Relaxed structures from a DFT study of an adatom of Ti on free-standing monolayer SnS (puckered)

They can include metastable forms and reference structures, such as a clean host or a free molecule. Learned potentials proposed many of the starting structures, and made any amorphous part.

A slab (S50Sn50Ti, charge +1, net moment 1 μB), relaxed in r2SCAN+rVV10:
101
Lattice="19.7938 0 0 0 21.7673 0 0 0 19" pbc="T T F"
Sn 0.157 8.921 7.866
Sn 15.68 8.918 7.867
S 17.815 7.296 8.047
Sn 3.991 8.686 8.014
Sn 7.924 8.66 7.994
Sn 11.853 8.684 8.014
Sn 4.012 13.095 8.007
Sn 7.921 13.09 8.004
Sn 11.83 13.097 8.007
Sn 0.03 13.176 7.961
Sn 15.81 13.176 7.961
Sn 0.023 17.447 8.047
Sn 15.819 17.447 8.046
Sn 3.848 4.27 8.119
Sn 7.922 4.267 8.081
Sn 12 4.255 8.116
Sn 7.92 17.34 8.111
Sn 3.971 17.436 8.094
Sn 11.87 17.44 8.095
Sn 0.047 21.708 8.053
Sn 3.964 21.704 8.148
Sn 7.922 21.714 8.118
Sn 15.795 21.714 8.052
S 17.823 2.077 8.161
Sn 11.881 21.714 8.151
S 17.817 11.436 8.335
Sn 16.216 4.39 8.43
Sn 19.453 4.38 8.419
S 5.957 11.348 8.444
S 9.885 11.35 8.445
S 1.973 11.361 8.436
S 13.867 11.363 8.436
S 17.818 15.693 8.448
S 5.941 6.95 8.476
S 9.903 6.948 8.475
S 1.945 7.023 8.488
S 13.894 7.019 8.491
S 5.914 15.609 8.532
S 9.926 15.612 8.532
S 1.998 15.682 8.489
S 13.843 15.685 8.49
S 17.819 19.979 8.498
S 13.957 2.548 8.612
S 1.885 2.561 8.61
S 5.901 2.582 8.555
S 9.937 2.575 8.557
S 2.046 19.904 8.593
S 13.796 19.909 8.59
S 5.968 19.959 8.558
S 9.872 19.962 8.556
Sn 17.815 7.469 10.53
S 7.922 9.146 10.523
S 3.985 9.234 10.542
S 11.856 9.236 10.542
S 15.93 9.236 10.459
S 19.702 9.236 10.459
S 15.849 13.525 10.51
S 19.785 13.523 10.511
S 0.027 0.306 10.646
S 15.819 0.306 10.645
S 3.96 4.842 10.641
S 7.921 4.764 10.609
S 11.881 4.833 10.638
S 3.912 13.429 10.572
S 11.928 13.432 10.573
S 7.921 13.474 10.562
S 0.006 17.779 10.599
S 15.837 17.781 10.597
S 4 0.334 10.68
S 11.838 0.33 10.685
S 7.918 0.398 10.656
Sn 17.819 1.887 10.659
S 7.919 17.724 10.653
S 3.998 17.758 10.657
S 11.843 17.763 10.657
Sn 17.817 11.196 10.877
S 0.318 4.759 11.015
S 15.517 4.755 11.026
Sn 5.983 6.518 11.014
Sn 9.862 6.512 11.013
Sn 2.157 6.724 11.039
Sn 13.68 6.717 11.041
Sn 6.014 10.912 10.981
Sn 9.83 10.913 10.982
Sn 2.155 11.11 10.959
Sn 13.687 11.108 10.959
Sn 1.977 15.258 11.012
Sn 13.864 15.259 11.012
Sn 17.817 15.307 10.983
Sn 17.818 19.53 11.031
Sn 2.021 2.102 11.106
Sn 5.942 2.118 11.08
Sn 9.896 2.115 11.083
Sn 13.821 2.101 11.107
Ti 17.814 4.699 11.134
Sn 5.955 15.201 11.055
Sn 9.887 15.202 11.056
Sn 2.018 19.485 11.106
Sn 5.96 19.52 11.089
Sn 9.881 19.524 11.087
Sn 13.824 19.489 11.103

A slab (S50Sn50Ti, charge +1, net moment 1 μB), relaxed in r2SCAN+rVV10:
101
Lattice="19.7938 0 0 0 21.7673 0 0 0 19" pbc="T T F"
Sn 0.254 8.934 7.77
Sn 15.639 9.039 7.92
S 18.006 7.294 7.973
Sn 4.001 8.703 8.04
Sn 15.796 13.109 8.011
Sn 0.042 13.201 8.008
Sn 15.733 21.686 8.049
Sn 19.734 21.745 8.019
S 17.589 2.109 8.11
Sn 3.955 4.199 8.078
Sn 7.959 4.298 8.118
Sn 11.918 4.354 8.15
Sn 7.886 8.713 8.054
Sn 11.77 8.814 8.068
Sn 3.993 13.152 8.074
Sn 7.827 13.192 8.139
Sn 11.723 13.235 8.15
Sn 15.798 17.428 8.127
Sn 19.775 17.452 8.081
Sn 3.879 0.096 8.155
Sn 11.865 17.346 8.214
Sn 3.9 17.54 8.167
Sn 7.83 17.502 8.242
Sn 7.972 21.627 8.196
Sn 11.895 21.665 8.236
Sn 15.954 4.349 8.292
Sn 19.099 4.637 8.308
S 1.98 7.01 8.418
S 17.849 11.442 8.355
S 2.222 2.227 8.508
S 5.941 6.958 8.49
S 9.868 7.011 8.53
S 13.819 7.152 8.473
S 13.996 11.198 8.519
S 2.012 11.424 8.486
S 5.907 11.381 8.537
S 9.789 11.46 8.548
S 17.815 15.692 8.504
S 17.757 20.007 8.533
S 5.986 2.568 8.577
S 9.955 2.607 8.594
S 13.879 2.619 8.622
S 10.072 15.388 8.649
S 1.966 15.733 8.561
S 13.866 15.656 8.61
S 5.842 15.777 8.64
S 6.2 19.703 8.629
S 1.95 20.062 8.595
S 13.764 19.847 8.691
S 9.934 19.94 8.702
S 19.792 9.297 10.373
Sn 17.963 7.449 10.455
S 16.07 9.097 10.496
S 15.743 0.326 10.65
S 19.73 0.441 10.602
Sn 17.695 1.935 10.597
S 3.965 4.806 10.597
S 7.924 4.789 10.646
S 3.944 9.18 10.587
S 7.871 9.17 10.591
S 11.786 9.291 10.612
S 3.889 13.503 10.636
S 15.892 13.491 10.565
S 19.789 13.518 10.565
S 19.758 17.844 10.622
S 4.212 0.128 10.707
S 7.977 0.416 10.72
S 11.886 4.927 10.668
S 12.061 13.259 10.707
S 7.788 13.568 10.7
S 15.849 17.779 10.682
S 3.883 17.927 10.726
S 11.876 0.395 10.758
S 0.393 4.478 10.777
S 8.112 17.524 10.795
S 11.87 17.699 10.784
S 15.587 4.904 10.87
Sn 17.857 11.158 10.894
Sn 1.989 2.142 11.024
Sn 5.964 6.519 11.026
Sn 2.119 6.616 10.951
Sn 13.676 6.851 11.016
Sn 2.119 11.059 11.006
Sn 13.676 11.138 11.048
Sn 17.819 15.286 11.039
Sn 5.992 2.087 11.109
Sn 9.921 2.166 11.125
Sn 13.806 2.16 11.137
Ti 17.867 4.705 11.058
Sn 9.842 6.573 11.068
Sn 5.937 10.906 11.058
Sn 9.763 10.969 11.07
Sn 13.881 15.162 11.129
Sn 1.944 15.279 11.08
Sn 1.901 19.616 11.119
Sn 17.777 19.556 11.075
Sn 5.845 15.292 11.163
Sn 9.747 15.327 11.178
Sn 9.911 19.428 11.23
Sn 13.825 19.451 11.199
Sn 5.84 19.685 11.15

A slab (S50Sn50Ti, charge +1, net moment 1 μB), relaxed in HSE06:
101
Lattice="19.8228 0 0 0 22.1929 0 0 0 19" pbc="T T F"
Sn 0.088 9.059 7.358
Sn 0.02 13.385 7.421
Sn 0.006 4.305 7.478
Sn 4.002 8.86 7.536
Sn 15.632 8.914 7.463
Sn 4.012 13.302 7.505
Sn 7.929 13.296 7.537
Sn 11.841 13.3 7.544
Sn 15.809 13.387 7.463
Sn 0.023 17.739 7.45
Sn 3.993 17.748 7.511
Sn 15.83 17.748 7.496
Sn 0.027 22.102 7.462
Sn 4.005 22.137 7.547
Sn 15.796 22.127 7.517
S 17.907 2.448 7.584
Sn 4.009 4.423 7.55
S 17.82 7.403 7.581
Sn 7.97 8.827 7.627
Sn 7.937 17.698 7.583
Sn 11.867 17.75 7.572
Sn 7.948 22.19 7.615
Sn 11.887 0.018 7.683
Sn 8.013 4.403 7.677
Sn 12.046 4.468 7.832
Sn 11.952 8.748 7.76
S 17.83 11.661 7.779
S 17.838 16.009 7.837
S 2.008 2.648 7.875
Sn 16.097 4.522 7.891
S 1.943 7.185 7.854
S 1.975 11.574 7.869
S 5.958 11.551 7.94
S 13.865 11.595 7.942
S 2.007 16.004 7.859
S 5.942 15.964 7.935
S 13.846 16.001 7.918
S 2.029 20.381 7.912
S 17.82 20.416 7.861
S 5.971 2.702 8.004
S 5.951 7.114 7.993
S 9.887 11.556 7.966
S 9.927 15.953 7.98
S 5.986 20.412 7.961
S 13.839 20.391 7.984
S 9.921 20.45 7.992
S 9.986 2.698 8.119
S 9.943 7.1 8.15
S 14.046 2.824 8.284
S 13.949 7.046 8.351
S 19.715 9.402 9.948
S 0.01 0.389 10.023
Sn 17.834 2.001 10.046
S 19.771 4.857 10.02
S 15.961 9.472 9.997
S 3.921 13.744 10.04
S 0 13.822 9.951
S 15.882 13.829 9.996
S 0.008 18.18 9.98
S 3.977 18.173 10.049
S 15.871 18.17 10.029
S 3.949 0.441 10.069
S 7.905 0.431 10.148
S 15.907 0.363 10.074
S 3.886 4.941 10.07
Sn 17.751 7.586 10.059
S 3.928 9.386 10.065
S 7.895 9.354 10.137
S 11.932 13.73 10.095
S 7.906 13.786 10.071
S 7.937 18.167 10.107
S 11.884 18.189 10.111
S 11.898 0.4 10.211
S 7.89 4.896 10.208
S 11.854 9.504 10.219
Sn 17.845 11.375 10.313
Sn 1.98 2.196 10.409
S 11.851 4.898 10.382
Sn 1.929 6.699 10.368
Sn 2.061 11.22 10.387
Sn 1.98 15.558 10.387
Sn 13.887 15.555 10.439
Sn 17.86 15.6 10.371
Sn 1.998 19.905 10.43
Sn 17.851 19.922 10.397
Sn 5.935 2.165 10.518
Sn 5.907 6.638 10.517
Sn 5.941 11.099 10.474
Sn 9.815 11.157 10.511
Sn 13.713 11.341 10.469
Sn 5.921 15.512 10.459
Sn 9.886 15.501 10.497
Sn 5.959 19.916 10.482
Sn 9.914 19.95 10.514
Sn 13.873 19.898 10.495
Sn 9.927 2.13 10.616
Ti 17.392 4.77 10.619
Sn 13.948 2.169 10.732
Sn 9.846 6.605 10.677
Sn 13.698 6.711 10.953
S 15.404 4.879 11.642

A slab (S50Sn50Ti, charge +1, net moment 1 μB), relaxed in HSE06:
101
Lattice="19.8228 0 0 0 22.1929 0 0 0 19" pbc="T T F"
Sn 0.315 9.086 7.753
S 18.134 7.415 7.943
Sn 15.645 9.249 7.936
S 17.525 2.17 8.039
Sn 4.017 4.244 8.05
Sn 4.065 8.913 8.048
Sn 15.842 13.344 8.038
Sn 0.062 13.467 8.036
Sn 19.743 22.188 8.001
Sn 7.989 4.38 8.132
Sn 11.916 4.434 8.142
Sn 7.91 8.912 8.08
Sn 11.755 9.039 8.094
Sn 4.007 13.426 8.119
Sn 19.798 17.786 8.103
Sn 15.744 22.13 8.053
Sn 3.891 0.106 8.165
Sn 15.938 4.38 8.19
Sn 19.084 4.794 8.176
Sn 7.825 13.504 8.202
Sn 11.725 13.538 8.202
Sn 15.827 17.764 8.17
Sn 3.885 17.908 8.211
Sn 8.011 22 8.229
S 17.907 11.695 8.318
Sn 11.905 17.671 8.283
Sn 7.829 17.868 8.31
Sn 11.918 22.036 8.268
S 2.293 2.259 8.433
S 2.071 7.199 8.351
S 13.796 7.387 8.423
S 6.038 2.624 8.542
S 5.977 7.145 8.458
S 9.878 7.205 8.506
S 14.077 11.387 8.487
S 2.03 11.682 8.453
S 5.926 11.67 8.546
S 17.848 16.022 8.486
S 1.927 20.533 8.542
S 17.773 20.459 8.491
S 9.971 2.686 8.567
S 13.85 2.685 8.576
S 9.778 11.777 8.556
S 13.911 15.984 8.613
S 1.964 16.083 8.556
S 6.246 20.071 8.632
S 10.137 15.678 8.667
S 5.818 16.16 8.651
S 13.782 20.233 8.692
S 9.96 20.312 8.722
Sn 18.04 7.607 10.409
S 0.022 9.47 10.354
Sn 17.693 2.021 10.511
S 16.16 9.249 10.496
S 15.769 0.4 10.649
S 19.73 0.545 10.566
S 0.398 4.604 10.612
S 3.997 4.912 10.555
S 7.947 4.921 10.649
S 11.9 5.073 10.646
S 3.974 9.41 10.594
S 7.889 9.396 10.612
S 11.786 9.539 10.636
S 0.005 13.803 10.588
S 15.948 13.759 10.586
S 19.773 18.252 10.628
S 4.241 0.145 10.717
S 8.007 0.442 10.735
S 12.148 13.487 10.744
S 3.878 13.8 10.675
S 15.893 18.164 10.714
S 11.898 0.428 10.772
S 15.613 5.021 10.758
Sn 17.914 11.326 10.839
S 7.768 13.923 10.759
S 11.914 18.055 10.848
S 3.843 18.377 10.757
Sn 1.949 2.247 10.932
Sn 2.143 6.71 10.865
Sn 13.708 6.973 10.948
S 8.164 17.841 10.856
Ti 17.891 4.817 10.952
Sn 5.984 6.644 10.978
Sn 9.86 6.718 11.03
Sn 2.15 11.277 10.96
Sn 13.713 11.35 11.014
Sn 17.858 15.568 11.009
Sn 17.798 19.968 11.029
Sn 6.018 2.109 11.069
Sn 9.949 2.197 11.091
Sn 13.818 2.212 11.089
Sn 5.958 11.131 11.051
Sn 9.775 11.208 11.063
Sn 13.936 15.416 11.119
Sn 1.935 15.574 11.064
Sn 1.857 20.056 11.068
Sn 5.803 20.124 11.141
Sn 5.822 15.623 11.165
Sn 9.753 15.653 11.19
Sn 9.943 19.765 11.247
Sn 13.861 19.823 11.192

A slab (S50Sn50Ti, net moment 4 μB), relaxed in HSE06:
101
Lattice="19.8228 0 0 0 22.1929 0 0 0 19" pbc="T T F"
Sn 1.225 1.603 7.009
Sn 3.919 8.8 8.741
Sn 7.908 8.781 8.708
Sn 11.923 8.775 8.703
Sn 15.877 8.783 8.728
Sn 3.938 13.27 8.71
Sn 7.913 13.258 8.686
Sn 11.884 13.263 8.685
Sn 15.857 13.278 8.708
Sn 19.809 13.284 8.728
Sn 19.765 4.308 8.848
Sn 7.946 4.391 8.806
Sn 11.895 4.375 8.807
Sn 19.802 8.798 8.752
Sn 3.931 17.739 8.78
Sn 7.903 17.741 8.757
Sn 11.879 17.741 8.764
Sn 15.854 17.753 8.79
Sn 19.808 17.807 8.832
Sn 7.886 22.135 8.829
Sn 11.898 22.128 8.838
Sn 15.923 4.206 8.864
Sn 4.007 4.427 8.854
Sn 3.888 22.174 8.889
Sn 15.906 22.158 8.902
S 9.899 11.508 9.041
S 5.895 7.033 9.123
S 13.911 7.021 9.102
S 9.912 7.076 9.117
S 1.962 11.53 9.099
S 5.925 11.528 9.069
S 13.873 11.538 9.067
S 17.832 11.538 9.097
S 1.946 16.008 9.145
S 5.908 16 9.1
S 9.893 15.993 9.099
S 13.877 16.008 9.108
S 17.845 16.02 9.145
S 5.938 2.688 9.232
S 9.909 2.65 9.211
S 1.952 7.065 9.168
S 17.841 7.058 9.17
S 5.906 20.403 9.207
S 9.885 20.413 9.201
S 13.874 20.408 9.24
S 13.87 2.63 9.253
S 1.832 20.64 9.302
S 17.934 20.597 9.3
Ti 19.77 0.154 9.43
S 18.011 2.396 9.387
S 1.912 2.586 9.352
S 3.954 9.325 11.246
S 7.909 9.301 11.212
S 11.906 9.3 11.209
S 15.844 9.325 11.233
S 3.951 13.74 11.231
S 7.912 13.736 11.203
S 11.878 13.737 11.203
S 15.844 13.751 11.229
S 7.904 0.443 11.35
S 15.884 4.83 11.332
S 7.933 4.924 11.316
S 11.887 4.908 11.312
S 19.805 9.325 11.262
S 19.808 13.744 11.251
S 7.91 18.15 11.293
S 3.931 18.181 11.303
S 11.864 18.153 11.299
S 15.851 18.176 11.318
S 11.869 0.423 11.362
S 3.94 4.889 11.353
S 19.805 4.876 11.392
S 19.811 18.201 11.367
S 15.82 0.437 11.452
S 3.97 0.458 11.454
Sn 13.893 6.609 11.636
Sn 9.91 11.042 11.562
Sn 1.966 11.068 11.623
Sn 5.934 11.066 11.593
Sn 13.872 11.065 11.591
Sn 17.822 11.067 11.62
Sn 5.932 15.477 11.615
Sn 9.895 15.475 11.61
Sn 13.858 15.48 11.62
Sn 9.894 2.162 11.73
Sn 1.948 6.631 11.704
Sn 5.938 6.645 11.667
Sn 17.835 6.61 11.706
Sn 9.915 6.662 11.66
Sn 1.969 15.482 11.651
Sn 17.826 15.487 11.651
Sn 5.923 19.881 11.715
Sn 9.888 19.88 11.711
Sn 13.857 19.882 11.741
Sn 5.952 2.197 11.763
Sn 13.843 2.151 11.788
Sn 1.959 19.943 11.761
Sn 17.825 19.933 11.764
S -0.001 0.467 11.889
Sn 1.992 2.113 11.991
Sn 17.794 2.17 11.957

A slab (S50Sn50Ti, charge -1, net moment 3 μB), relaxed in r2SCAN+rVV10:
101
Lattice="19.7938 0 0 0 21.7673 0 0 0 19" pbc="T T F"
Sn 0.044 13.046 7.396
Sn 0.022 17.399 7.425
Sn 4.003 17.378 7.388
Sn 7.945 17.41 7.435
Sn 3.957 0.023 7.527
Sn 7.889 -0.001 7.518
Sn 15.643 4.384 7.532
Sn 15.777 8.461 7.55
Sn 4.013 12.984 7.456
Sn 8.001 12.95 7.51
Sn 11.916 12.99 7.544
Sn 15.834 13.05 7.487
Sn 11.89 17.439 7.477
Sn 15.838 17.451 7.487
Sn 11.854 0.042 7.581
Sn 19.778 0.009 7.584
Sn 19.692 8.621 7.615
Sn 3.977 8.659 7.626
Sn 15.86 0.124 7.727
Sn 7.924 4.333 7.717
Sn 0.051 4.42 7.728
Sn 3.954 4.389 7.707
Sn 8.029 8.613 7.731
S 5.966 15.633 7.812
S 2.003 15.658 7.819
Sn 11.853 4.29 7.872
S 17.737 6.812 7.93
Sn 12.057 8.473 7.89
S 2.001 11.283 7.89
S 17.847 11.378 7.883
S 9.941 15.689 7.88
S 13.86 15.705 7.906
S 17.817 15.691 7.853
S 5.898 20 7.876
S 9.867 20.018 7.873
S 1.96 20.051 7.867
S 6.002 11.246 7.954
S 9.975 11.224 8.017
S 13.886 11.311 8.039
S 17.811 20.04 7.98
S 13.919 20.122 7.974
S 9.844 2.527 8.077
S 2.003 2.612 8.076
S 5.915 2.638 8.075
S 5.971 6.946 8.129
S 1.934 6.97 8.103
S 13.885 2.604 8.305
S 9.996 6.873 8.291
S 17.746 2.957 8.44
S 14.06 6.724 8.516
Ti 17.403 5.324 9.865
S 0.037 13.541 9.915
S 3.962 17.805 9.908
S 7.916 17.822 9.947
S 7.848 0.319 10.048
S 15.957 9.36 9.995
S 3.992 13.498 9.956
S 7.957 13.52 10.004
S 15.863 13.569 10.002
S 0.039 17.808 9.952
S 15.848 17.844 10.02
S 11.891 17.901 9.994
S 0.053 0.341 10.108
S 11.784 0.27 10.099
S 3.947 0.363 10.073
S 3.972 9.186 10.125
S 19.767 9.204 10.099
S 11.904 13.527 10.051
S 3.905 4.833 10.232
S 7.956 9.159 10.223
S 15.901 0.375 10.284
S 7.88 4.723 10.257
S 19.785 4.86 10.277
S 11.972 9.174 10.336
S 11.756 4.471 10.393
Sn 1.979 10.931 10.438
Sn 2.032 15.261 10.357
Sn 5.969 15.268 10.352
Sn 9.912 15.283 10.415
Sn 13.878 15.294 10.435
Sn 17.861 15.284 10.385
Sn 2.011 19.545 10.398
Sn 5.965 19.547 10.402
Sn 9.917 19.67 10.421
Sn 5.973 10.911 10.505
Sn 17.91 11.086 10.453
Sn 17.852 19.53 10.486
Sn 13.86 19.614 10.489
Sn 2 2.106 10.573
Sn 5.952 2.058 10.573
Sn 9.953 2.105 10.615
Sn 9.949 10.89 10.57
Sn 13.872 10.996 10.586
Sn 5.926 6.495 10.654
Sn 1.905 6.624 10.652
Sn 9.962 6.303 10.803
Sn 17.869 2.004 10.855
Sn 13.908 2.187 10.851
S 15.721 4.175 11.118
Sn 14.463 6.399 11.115
Sn 17.096 7.652 11.612

A slab (S50Sn50Ti, charge -1, net moment 3 μB), relaxed in r2SCAN+rVV10:
101
Lattice="19.7938 0 0 0 21.7673 0 0 0 19" pbc="T T F"
Sn 4.193 13.113 7.14
Sn 0.193 13.219 7.129
Sn 19.76 17.309 7.104
Sn 8.04 17.543 7.137
Sn 4.108 17.559 7.11
Sn 19.749 0.05 7.219
Sn 15.794 17.448 7.218
Sn 11.897 17.488 7.244
Sn 3.889 21.657 7.225
Sn 8.021 0.212 7.299
Sn 8.043 12.953 7.257
Sn 11.836 13.028 7.322
Sn 15.723 13.017 7.271
Sn 11.943 0.149 7.397
Sn 15.791 0.115 7.406
Sn 19.741 4.318 7.417
Sn 3.939 4.444 7.423
Sn 4.009 8.69 7.404
Sn 0.075 8.845 7.353
Sn 15.986 9.011 7.391
S 17.92 2.399 7.508
Sn 7.914 4.305 7.53
S 1.769 15.394 7.48
S 6.081 15.818 7.525
Sn 8.076 8.598 7.551
S 17.576 11.146 7.643
S 2.17 11.499 7.606
S 17.734 15.668 7.577
S 5.672 19.73 7.572
S 1.935 19.967 7.631
S 17.774 20.1 7.64
S 9.96 20.192 7.633
S 1.974 2.67 7.723
S 6.055 11.263 7.711
S 13.829 15.716 7.663
S 9.945 15.759 7.656
S 5.87 2.673 7.825
S 1.953 7.008 7.829
S 9.962 11.209 7.816
S 13.851 20.09 7.774
S 9.602 2.31 7.921
Sn 12.189 4.43 7.904
S 5.971 6.961 7.905
Sn 12.154 8.392 7.882
S 13.76 11.354 7.885
Sn 15.951 4.705 8.083
S 17.86 7.326 8.126
S 10.031 6.854 8.152
S 14.175 2.785 8.371
S 13.829 6.398 8.651
S 19.597 13.325 9.638
S 4.133 13.675 9.633
S 3.731 17.501 9.635
S 19.765 17.767 9.622
S 3.863 0.371 9.75
S 7.968 13.576 9.728
S 7.99 17.985 9.655
S 7.568 0.049 9.804
S 0.043 0.371 9.802
S 0.196 9.511 9.809
S 11.845 13.598 9.826
S 15.799 13.565 9.772
S 11.873 17.917 9.776
S 15.842 17.855 9.75
S 11.818 0.358 9.914
S 3.987 9.249 9.894
S 15.632 9.28 9.891
S 15.946 0.324 9.993
Sn 17.866 2.018 10.001
S 19.772 4.689 9.982
S 3.867 4.841 9.966
S 7.94 9.151 10.039
Sn 2.114 15.356 10.027
S 7.818 4.743 10.074
Sn 17.825 15.238 10.115
Sn 6.072 15.418 10.071
Sn 1.97 19.42 10.12
Sn 5.998 19.645 10.11
Sn 1.954 2.183 10.248
Sn 2.153 11.181 10.174
Sn 17.934 11.177 10.21
Sn 13.84 15.318 10.198
Sn 9.888 15.35 10.191
Sn 17.841 19.552 10.157
Sn 9.965 19.76 10.191
Sn 5.84 1.993 10.301
Sn 1.85 6.562 10.337
S 11.882 9.216 10.269
Sn 5.994 10.943 10.267
Sn 13.863 19.582 10.27
S 11.555 4.225 10.369
Sn 5.88 6.526 10.426
Sn 9.892 10.926 10.384
Sn 9.928 2.119 10.46
Sn 13.775 11.051 10.459
Ti 17.362 4.742 10.661
Sn 9.886 6.263 10.654
Sn 17.569 7.544 10.718
Sn 13.973 2.039 10.83
Sn 14.708 6.381 11.181
S 15.519 4.026 11.896

A slab (S50Sn50Ti, charge -1, net moment 5 μB), relaxed in r2SCAN+rVV10:
101
Lattice="19.7938 0 0 0 21.7673 0 0 0 19" pbc="T T F"
Sn 0.006 8.718 7.448
Sn 15.799 8.692 7.435
Sn 11.858 13.044 7.376
Sn 0.01 13.063 7.375
Sn 3.992 13.065 7.377
Sn 7.94 13.064 7.382
Sn 15.808 13.052 7.378
Sn 0.016 17.419 7.434
Sn 3.987 17.431 7.433
Sn 7.937 17.411 7.421
Sn 11.874 17.442 7.45
Sn 15.823 17.415 7.443
Sn 7.93 8.634 7.487
Sn 11.868 8.638 7.482
Sn 3.995 8.683 7.456
Sn 7.913 0.032 7.611
Sn 11.907 0.045 7.631
Sn 0.01 4.306 7.566
Sn 0.024 21.713 7.645
Sn 3.937 21.734 7.635
Sn 15.878 0.032 7.698
Sn 3.892 4.301 7.696
Sn 7.886 4.298 7.66
Sn 11.934 4.302 7.667
Sn 15.932 4.292 7.705
S 1.999 11.337 7.812
S 5.955 11.327 7.824
S 9.91 11.295 7.821
S 13.836 11.318 7.825
S 17.808 11.337 7.807
S 5.991 15.643 7.792
S 1.989 15.683 7.826
S 9.909 15.666 7.815
S 13.846 15.686 7.84
S 17.806 15.673 7.828
S 1.997 7.01 7.948
S 17.797 7.029 7.927
S 5.954 20.021 7.945
S 17.82 19.978 7.867
S 5.941 6.925 7.969
S 9.897 6.894 7.966
S 13.862 6.931 7.96
S 2.006 19.917 7.958
S 13.868 20.035 7.965
S 9.911 20.082 7.974
S 5.878 2.584 8.115
S 9.91 2.596 8.09
S 1.901 2.595 8.189
S 13.938 2.586 8.157
S 17.927 2.601 8.241
S 15.82 9.222 9.947
S 0.012 13.494 9.899
S 3.978 13.516 9.899
S 7.941 13.491 9.899
S 11.872 13.498 9.9
S 15.817 13.486 9.902
S 0.005 9.241 9.958
S 3.979 9.211 9.965
S 7.928 9.181 9.985
S 11.871 9.167 9.984
S 4.023 17.721 9.954
S 7.933 17.795 9.954
S 11.867 17.805 9.973
S 15.819 17.765 10.003
S 19.787 17.754 9.998
S 19.773 5.058 10.079
S 3.917 0.287 10.171
S 7.899 0.406 10.155
S 11.911 0.414 10.181
S 7.908 4.793 10.169
S 11.899 4.811 10.173
S 3.923 4.866 10.194
S 15.895 4.883 10.205
S 0.136 0.009 10.277
S 15.762 0.23 10.288
Sn 17.803 10.969 10.348
Sn 9.896 15.243 10.348
Sn 5.953 15.279 10.333
Sn 17.82 19.355 10.349
Sn 5.971 10.947 10.363
Sn 9.901 10.927 10.362
Sn 13.829 10.933 10.367
Sn 1.999 10.968 10.352
Sn 2.011 15.243 10.354
Sn 13.836 15.224 10.366
Sn 17.812 15.202 10.352
Sn 9.9 6.535 10.512
Sn 5.936 6.556 10.518
Sn 13.874 6.584 10.511
Sn 2.038 6.719 10.501
Sn 17.779 6.76 10.486
Sn 5.9 19.506 10.459
Sn 9.9 19.502 10.471
Sn 1.943 19.589 10.529
Sn 13.886 19.609 10.497
Sn 5.836 2.044 10.621
Sn 9.893 2.121 10.603
Sn 1.729 2.101 10.713
Sn 13.944 2.111 10.678
Sn 18.366 2.736 10.81
Ti 17.839 0.085 11.625

A slab (S50Sn50Ti, charge -1, net moment 3 μB), relaxed in HSE06:
101
Lattice="19.8228 0 0 0 22.1929 0 0 0 19" pbc="T T F"
Sn 19.754 17.583 7.128
Sn 4.116 17.905 7.128
Sn 4.224 13.388 7.169
Sn 0.192 13.467 7.169
Sn 8.075 17.907 7.169
Sn 3.87 22.04 7.239
Sn 19.775 0.031 7.256
Sn 8.041 0.208 7.315
Sn 8.06 13.208 7.29
Sn 15.719 13.205 7.329
Sn 11.93 17.834 7.285
Sn 15.812 17.76 7.261
Sn 15.822 0.113 7.438
Sn 11.973 0.157 7.443
Sn 19.78 4.396 7.426
Sn 3.941 4.509 7.45
Sn 4.033 8.848 7.432
Sn 0.086 9.015 7.397
Sn 15.994 9.173 7.45
Sn 11.847 13.257 7.383
S 17.929 2.519 7.484
S 1.72 15.66 7.46
S 6.102 16.193 7.497
S 5.631 20.088 7.54
Sn 7.904 4.331 7.562
Sn 8.104 8.737 7.605
S 17.554 11.321 7.649
S 2.205 11.775 7.574
S 17.732 15.954 7.571
S 9.976 16.111 7.646
S 1.892 20.373 7.606
S 17.796 20.523 7.628
S 9.989 20.626 7.612
S 1.98 2.74 7.7
S 6.076 11.526 7.707
S 13.848 16.041 7.661
S 5.853 2.714 7.809
S 1.972 7.179 7.823
S 9.96 11.46 7.83
S 13.89 20.52 7.767
S 9.579 2.32 7.905
S 5.994 7.11 7.891
S 13.751 11.552 7.907
Sn 12.208 4.515 7.96
Sn 15.976 4.737 8.025
Sn 12.196 8.471 7.979
S 17.894 7.5 8.145
S 10.038 6.974 8.189
S 14.195 2.861 8.354
S 13.829 6.461 8.73
S 3.681 17.833 9.646
S 19.762 18.112 9.636
S 19.588 13.542 9.677
S 7.984 13.898 9.746
S 4.157 14.005 9.653
S 8.011 18.383 9.678
S 7.538 0.017 9.811
S 0.019 0.442 9.825
S 3.84 0.367 9.756
S 0.241 9.741 9.831
S 15.796 13.819 9.817
S 15.868 18.225 9.782
S 11.907 18.315 9.806
S 15.609 9.41 9.941
S 4.015 9.46 9.908
S 11.859 13.887 9.87
S 11.831 0.38 9.955
S 16.001 0.394 10.016
Sn 17.893 2.101 9.967
S -0.001 4.798 9.984
S 3.87 4.95 9.983
Sn 2.122 15.663 9.996
Sn 6.096 15.744 10.035
S 7.79 4.809 10.097
S 7.944 9.349 10.075
Sn 2.194 11.408 10.133
Sn 17.833 15.475 10.1
Sn 1.935 19.761 10.086
Sn 17.86 19.922 10.13
Sn 6.003 20.027 10.073
Sn 1.96 2.214 10.215
Sn 17.986 11.369 10.198
Sn 13.857 15.598 10.187
Sn 9.911 15.655 10.17
Sn 9.992 20.165 10.162
Sn 5.827 1.978 10.273
Sn 1.855 6.67 10.32
S 11.862 9.403 10.324
Sn 6.011 11.148 10.252
Sn 13.898 19.975 10.252
Sn 9.929 2.12 10.443
S 11.515 4.251 10.401
Sn 5.883 6.624 10.404
Sn 9.889 11.122 10.388
Sn 13.784 11.205 10.473
Ti 17.4 4.855 10.635
Sn 9.868 6.297 10.673
Sn 17.607 7.704 10.723
Sn 14.027 2.126 10.824
Sn 14.758 6.495 11.235
S 15.539 4.129 11.872
